Relaxed structures from a DFT study of ScZn12 (I4/mmm)

They can include metastable forms and reference structures, such as a clean host or a free molecule. Learned potentials proposed many of the starting structures, and made any amorphous part.

A crystal (ScZn12), relaxed in rev-vdW-DF2:
{"group": "I4/mmm", "cell": {"a": 8.738, "c": 5.141}, "sites": [["Sc", "2a", 0, 0, 0], ["Zn", "8f", 0.25, 0.25, 0.25], ["Zn", "8i", 0, 0.3511, 0], ["Zn", "8j", 0, 0.2126, 0.5]]}
